Relaxed structures: Pm-3m VRh3(110) on Im-3m W(110)

2 cells of VRh3(110) on 6 of W(110), with [1-10] along [1-1-1]; the film is strained by +2.6% and +2.6% in the plane and −1.3% along its normal. The learned potential PET-MAD placed the film on the substrate, for up to three pairs of terminations. DFT then relaxed up to 6 Å on each side of the interface, with the rest of the substrate held and the rest of the film rigid, and the same atoms of each slab alone.

The interface (30 Rh, 10 V and 36 W atoms), relaxed in r2SCAN+rVV10:
76
Lattice="-5.4713 0 0 0 -7.7376 0 0 0 38.4" pbc="T T F"
W -4.559 -6.445 6.893
W -1.823 -6.445 6.893
W -5.47 -3.866 6.893
W -2.735 -3.866 6.893
W -3.647 -1.287 6.893
W -0.911 -1.287 6.893
W -5.47 -7.736 9.044
W -2.734 -7.736 9.044
W -3.646 -5.157 9.044
W -0.911 -5.157 9.044
W -4.558 -2.578 9.044
W -1.823 -2.578 9.044
W -4.559 -6.448 11.272
W -1.824 -6.448 11.272
W -2.736 -3.869 11.272
W 0 -3.869 11.272
W -3.647 -1.29 11.272
W -0.912 -1.29 11.272
W -2.736 -7.736 13.508
W 0 -7.736 13.514
W -3.643 -5.162 13.505
W -0.911 -5.16 13.504
W -4.56 -2.576 13.503
W -1.829 -2.575 13.504
W -5.47 -3.869 15.711
W -2.735 -3.87 15.724
W -0.92 -1.28 15.744
W -4.555 -6.45 15.751
W -1.812 -6.448 15.768
W -3.664 -1.284 15.76
W -3.605 -5.114 17.948
W -1.858 -2.606 17.922
W -2.757 -7.736 17.985
W -0.836 -5.105 17.974
W -4.622 -2.616 17.962
W -0.016 -0.003 18.037
Rh -1.489 -6.443 19.97
Rh -4.192 -6.341 20.023
Rh -3.995 -1.381 20.005
Rh -1.306 -1.406 20.016
Rh -2.589 -3.883 20.198
V -5.202 -3.839 20.77
V -0.044 -0.01 21.598
Rh -2.691 -0.019 21.893
Rh -1.049 -5.381 22.33
Rh -3.748 -5.349 22.386
Rh -3.755 -2.433 22.375
Rh -1.044 -2.355 22.407
Rh -4.897 -0.041 23.835
V -2.346 -3.904 23.893
Rh -5.093 -3.901 24.013
V -2.067 -0.036 24.022
Rh -3.635 -5.839 25.129
Rh -0.9 -5.839 25.129
Rh -3.635 -1.97 25.129
Rh -0.9 -1.97 25.129
V -5.003 -3.904 26.445
Rh -2.268 -3.904 26.445
V -5.003 -0.036 26.445
Rh -2.268 -0.036 26.445
Rh -3.624 -5.839 27.764
Rh -0.913 -5.839 27.765
Rh -3.624 -1.971 27.764
Rh -0.913 -1.97 27.765
Rh -5.004 -3.905 29.034
Rh -5.004 -0.036 29.034
V -2.269 -3.904 29.069
V -2.269 -0.035 29.069
Rh -3.669 -5.842 30.46
Rh -0.872 -5.841 30.461
Rh -3.669 -1.974 30.46
Rh -0.872 -1.972 30.461
V -5.001 -3.903 31.392
V -5.001 -0.034 31.392
Rh -2.271 -3.907 31.523
Rh -2.271 -0.038 31.523

The strained slab of Pm-3m VRh3(110) alone (30 Rh and 10 V atoms), relaxed in r2SCAN+rVV10:
40
Lattice="-5.4713 0 0 0 -7.7376 0 0 0 25.6" pbc="T T F"
Rh -3.708 -5.826 7.019
Rh -0.842 -5.825 7.019
Rh -3.708 -1.958 7.019
Rh -0.842 -1.956 7.019
V -5.011 -3.891 8.188
V -5.011 -0.022 8.188
Rh -2.275 -3.891 8.3
Rh -2.275 -0.022 8.3
Rh -3.635 -5.825 9.566
Rh -0.915 -5.825 9.566
Rh -3.635 -1.956 9.566
Rh -0.915 -1.956 9.566
V -2.275 -3.891 10.846
V -2.275 -0.022 10.846
Rh -5.011 -3.891 10.883
Rh -5.011 -0.022 10.883
Rh -3.643 -5.825 12.171
Rh -0.908 -5.825 12.171
Rh -3.643 -1.956 12.171
Rh -0.908 -1.956 12.171
V -5.011 -3.891 13.486
Rh -2.275 -3.891 13.486
V -5.011 -0.022 13.486
Rh -2.275 -0.022 13.486
Rh -3.632 -5.825 14.806
Rh -0.92 -5.825 14.806
Rh -3.632 -1.957 14.806
Rh -0.92 -1.956 14.806
Rh -5.011 -3.891 16.075
V -2.277 -3.89 16.11
Rh -5.011 -0.022 16.075
V -2.277 -0.021 16.11
Rh -3.677 -5.829 17.501
Rh -0.88 -5.827 17.502
Rh -3.677 -1.96 17.501
Rh -0.88 -1.958 17.502
V -5.009 -3.889 18.433
V -5.009 -0.021 18.433
Rh -2.278 -3.893 18.564
Rh -2.278 -0.025 18.564

The interface (30 Rh, 10 V and 36 W atoms), relaxed in r2SCAN+rVV10:
76
Lattice="-5.4713 0 0 0 -7.7376 0 0 0 38.4" pbc="T T F"
W -4.559 -6.445 6.873
W -1.823 -6.445 6.873
W -5.47 -3.866 6.873
W -2.735 -3.866 6.873
W -3.647 -1.287 6.873
W -0.911 -1.287 6.873
W -5.47 -7.736 9.024
W -2.734 -7.736 9.024
W -3.646 -5.157 9.024
W -0.911 -5.157 9.024
W -4.558 -2.578 9.024
W -1.823 -2.578 9.024
W -4.559 -6.448 11.252
W -1.824 -6.448 11.252
W -2.736 -3.869 11.252
W 0 -3.869 11.252
W -3.647 -1.29 11.252
W -0.912 -1.29 11.252
W -2.737 -7.726 13.476
W -0.005 -7.729 13.484
W -3.646 -5.159 13.493
W -0.913 -5.157 13.492
W -4.554 -2.588 13.485
W -1.822 -2.591 13.477
W -4.572 -6.427 15.733
W -5.456 -3.889 15.738
W -3.648 -1.3 15.664
W -0.91 -1.281 15.663
W -1.841 -6.426 15.753
W -2.716 -3.889 15.757
W -4.477 -2.533 17.885
W -1.701 -2.518 17.871
W -2.853 -0.059 17.863
W -0.078 -0.042 17.874
W -3.666 -5.179 18.097
W -0.889 -5.143 18.097
Rh -2.027 -6.987 19.958
Rh -2.509 -3.368 19.959
V -4.826 -6.949 20.07
V -5.178 -3.418 20.072
Rh -0.873 -1.374 20.981
Rh -3.636 -1.237 21.003
Rh -3.627 -5.268 21.192
Rh -0.912 -5.089 21.196
V -2.345 -7.183 22.531
Rh -5.079 -7.133 22.528
Rh -4.917 -3.222 22.524
V -2.185 -3.176 22.532
Rh -0.91 -1.329 23.748
Rh -3.634 -5.195 23.808
Rh -0.89 -5.159 23.81
Rh -3.621 -1.29 23.753
V -4.999 -7.113 25.112
Rh -2.264 -7.113 25.112
V -4.999 -3.244 25.112
Rh -2.264 -3.244 25.112
Rh -3.632 -5.178 26.427
Rh -0.896 -5.178 26.427
Rh -3.632 -1.31 26.427
Rh -0.896 -1.31 26.427
Rh -5 -7.113 27.708
Rh -5 -3.244 27.708
V -2.261 -7.111 27.764
V -2.261 -3.243 27.764
Rh -3.621 -5.178 29.026
Rh -0.908 -5.181 29.025
Rh -3.621 -1.309 29.026
Rh -0.908 -1.312 29.025
Rh -2.264 -7.113 30.305
Rh -2.264 -3.245 30.305
V -4.992 -7.109 30.433
V -4.992 -3.24 30.433
Rh -3.695 -5.182 31.564
Rh -0.824 -5.177 31.562
Rh -3.695 -1.313 31.564
Rh -0.824 -1.308 31.562

The strained slab of Pm-3m VRh3(110) alone (30 Rh and 10 V atoms), relaxed in r2SCAN+rVV10:
40
Lattice="-5.4713 0 0 0 -7.7376 0 0 0 25.6" pbc="T T F"
Rh -2.264 -7.114 7.028
Rh -2.249 -3.245 7.028
V -4.982 -7.112 7.146
V -4.985 -3.241 7.145
Rh -3.656 -5.175 8.063
Rh -0.856 -5.184 8.065
Rh -3.657 -1.315 8.063
Rh -0.855 -1.306 8.064
Rh -4.989 -7.113 9.485
V -2.248 -7.109 9.482
Rh -4.998 -3.245 9.486
V -2.251 -3.242 9.482
Rh -3.617 -5.178 10.785
Rh -0.893 -5.18 10.785
Rh -3.617 -1.311 10.785
Rh -0.893 -1.309 10.785
V -4.989 -7.112 12.113
Rh -2.254 -7.112 12.113
V -4.989 -3.244 12.113
Rh -2.254 -3.244 12.113
Rh -3.621 -5.178 13.429
Rh -0.886 -5.178 13.429
Rh -3.621 -1.309 13.429
Rh -0.886 -1.309 13.429
Rh -4.99 -7.112 14.71
Rh -4.99 -3.243 14.71
V -2.251 -7.111 14.766
V -2.251 -3.242 14.766
Rh -3.61 -5.177 16.027
Rh -0.897 -5.181 16.026
Rh -3.61 -1.308 16.027
Rh -0.897 -1.312 16.026
Rh -2.254 -7.113 17.307
Rh -2.254 -3.244 17.307
V -4.982 -7.109 17.435
V -4.982 -3.24 17.435
Rh -3.685 -5.181 18.566
Rh -0.813 -5.176 18.564
Rh -3.685 -1.313 18.566
Rh -0.813 -1.307 18.564

The interface (30 Rh, 10 V and 36 W atoms), relaxed in r2SCAN+rVV10:
76
Lattice="-5.4713 0 0 0 -7.7376 0 0 0 38.4" pbc="T T F"
W -4.559 -6.445 6.6
W -1.823 -6.445 6.6
W -5.47 -3.866 6.6
W -2.735 -3.866 6.6
W -3.647 -1.287 6.6
W -0.911 -1.287 6.6
W -5.47 -7.736 8.751
W -2.734 -7.736 8.751
W -3.646 -5.157 8.751
W -0.911 -5.157 8.751
W -4.558 -2.578 8.751
W -1.823 -2.578 8.751
W -4.559 -6.448 10.979
W -1.824 -6.448 10.979
W -2.736 -3.869 10.979
W 0 -3.869 10.979
W -3.647 -1.29 10.979
W -0.912 -1.29 10.979
W -2.734 -7.734 13.211
W -3.646 -5.151 13.214
W -0.907 -5.15 13.21
W -4.554 -2.575 13.211
W -1.817 -2.577 13.214
W -5.471 0 13.21
W -4.555 -6.426 15.431
W -1.825 -6.443 15.431
W -3.645 -1.294 15.446
W -5.452 -3.844 15.47
W -2.711 -3.84 15.454
W -0.91 -1.297 15.455
W -3.6 -5.108 17.647
W -0.891 -5.125 17.627
W -2.782 -0.009 17.624
W -0.047 -0.011 17.616
W -4.478 -2.551 17.771
W -1.807 -2.556 17.849
Rh -1.84 -6.483 19.603
Rh -4.616 -6.43 19.565
Rh -0.013 -3.889 19.746
Rh -0.047 -1.203 19.93
V -2.715 -4.104 20.023
V -2.905 -1.045 20.207
Rh -1.331 -2.708 21.576
Rh -3.481 -6.622 21.723
Rh -4.049 -2.747 21.666
Rh -0.679 -6.62 21.779
V -5.131 -4.702 22.983
Rh -2.397 -4.661 22.959
Rh -2.369 -0.797 23.007
V -5.045 -0.729 22.961
Rh -0.971 -2.731 24.202
Rh -3.808 -6.587 24.276
Rh -1.068 -6.574 24.294
Rh -3.703 -2.733 24.285
Rh -5.119 -4.658 25.572
V -2.383 -4.658 25.572
Rh -5.119 -0.789 25.572
V -2.383 -0.789 25.572
Rh -3.769 -6.593 26.897
Rh -1.029 -6.593 26.855
Rh -3.769 -2.724 26.897
Rh -1.029 -2.725 26.855
Rh -2.388 -4.658 28.132
Rh -2.388 -0.79 28.132
V -5.095 -4.657 28.245
V -5.095 -0.789 28.245
Rh -0.953 -6.596 29.445
Rh -0.953 -2.728 29.445
Rh -3.746 -6.594 29.59
Rh -3.746 -2.725 29.59
V -2.357 -4.655 30.592
V -2.357 -0.786 30.592
Rh -5.217 -4.662 30.752
Rh -5.217 -0.793 30.752
Rh -1.907 -6.588 31.851
Rh -1.907 -2.719 31.851

The strained slab of Pm-3m VRh3(110) alone (30 Rh and 10 V atoms), relaxed in r2SCAN+rVV10:
40
Lattice="-5.4713 0 0 0 -7.7376 0 0 0 25.92" pbc="T T F"
Rh -3.49 -6.513 6.604
Rh -0.881 -6.511 6.598
V -2.185 -4.782 7.92
Rh -4.912 -4.603 7.899
Rh -4.917 -0.685 7.899
V -2.177 -0.507 7.921
Rh -3.552 -2.643 9.025
Rh -0.818 -2.645 9.008
Rh -3.538 -6.514 9.141
Rh -0.824 -6.513 9.13
Rh -2.179 -4.554 10.412
V -4.911 -4.494 10.406
V -4.915 -0.795 10.405
Rh -2.178 -0.734 10.412
Rh -3.553 -6.513 11.742
Rh -0.802 -6.513 11.723
Rh -3.546 -2.644 11.716
Rh -0.813 -2.645 11.695
Rh -4.915 -4.579 13.035
V -2.179 -4.579 13.035
Rh -4.915 -0.71 13.035
V -2.179 -0.71 13.035
Rh -0.825 -6.514 14.317
Rh -0.825 -2.645 14.317
Rh -3.565 -6.514 14.36
Rh -3.565 -2.645 14.36
Rh -2.184 -4.579 15.594
Rh -2.184 -0.71 15.594
V -4.891 -4.578 15.708
V -4.891 -0.71 15.708
Rh -0.749 -6.517 16.907
Rh -0.749 -2.648 16.907
Rh -3.541 -6.515 17.052
Rh -3.541 -2.646 17.052
V -2.153 -4.576 18.055
V -2.153 -0.707 18.055
Rh -5.013 -4.582 18.215
Rh -5.013 -0.714 18.215
Rh -1.703 -6.508 19.313
Rh -1.703 -2.64 19.313
